Relaxed surfaces of MnCoSi (P-62m)

Miller indices refer to the conventional cell with roughly a = 6.0 Å, c = 3.5 Å. A slab's termination, or an adsorbate's site, needn't be the most stable one. Unless it was free, the lattice is the bulk crystal's, which may come from another functional.

A (10-11) slab (24 Co, 24 Mn and 24 Si atoms, net moment 111.2 μB), relaxed in r2SCAN:
72
Lattice="6.1922 0 0 0 12.543 0 0 0 25.402" pbc="T T F"
Co 1.548 11.923 7.438
Mn 1.282 2.004 7.584
Mn 4.353 8.312 7.652
Si 3.073 10.302 7.959
Si 6.173 4.012 8.113
Co 5.378 10.711 8.073
Co 2.2 4.406 8.187
Si 6.001 0.278 8.397
Si 3.092 6.397 8.41
Mn 3.598 0.093 8.635
Mn 0.557 6.365 8.588
Si 3.242 2.514 8.847
Si 0.156 8.788 8.81
Co 2.348 8.409 9.259
Co 5.411 2.196 9.351
Mn 4.346 4.593 9.633
Mn 1.236 10.855 9.637
Co 1.577 0.918 9.94
Co 4.692 7.213 9.951
Mn 4.369 9.854 10.187
Mn 1.304 3.54 10.275
Co 2.308 5.975 10.617
Co 5.393 12.263 10.62
Si 0.007 5.624 10.876
Si 3.09 11.893 10.888
Mn 3.679 1.729 11.304
Mn 0.599 8.008 11.255
Si 3.09 7.987 11.31
Si 0 1.708 11.352
Si 3.131 4.086 11.793
Si 0.018 10.36 11.758
Co 5.406 3.73 12.005
Co 2.299 9.998 11.986
Mn 4.354 6.134 12.428
Mn 1.25 12.399 12.442
Co 1.605 2.528 12.731
Co 4.701 8.802 12.671
Mn 1.258 5.196 12.974
Mn 4.346 11.474 12.96
Co 5.395 1.332 13.416
Co 2.31 7.6 13.397
Si 3.114 0.97 13.644
Si 0.035 7.243 13.609
Si 3.096 9.622 14.05
Mn 3.695 3.321 14.147
Si 6.186 3.343 14.092
Mn 0.583 9.601 14.098
Si 3.103 5.706 14.526
Si 6.186 11.98 14.514
Co 5.404 5.355 14.785
Co 2.297 11.61 14.782
Mn 4.4 7.789 15.127
Mn 1.273 1.476 15.215
Co 1.596 4.116 15.451
Co 4.673 10.411 15.462
Mn 4.332 0.474 15.765
Mn 1.25 6.736 15.769
Co 5.444 2.921 16.143
Co 2.315 9.133 16.05
Si 3.252 2.542 16.592
Si 0.146 8.816 16.555
Mn 3.653 4.965 16.814
Mn 0.502 11.237 16.767
Si 6.189 4.932 16.992
Si 2.905 11.051 17.005
Co 5.297 6.923 17.215
Co 2.282 0.619 17.329
Si 3.077 7.318 17.289
Si 6.169 1.027 17.443
Mn 1.257 3.018 17.75
Mn 4.379 9.325 17.818
Co 4.644 11.95 17.964
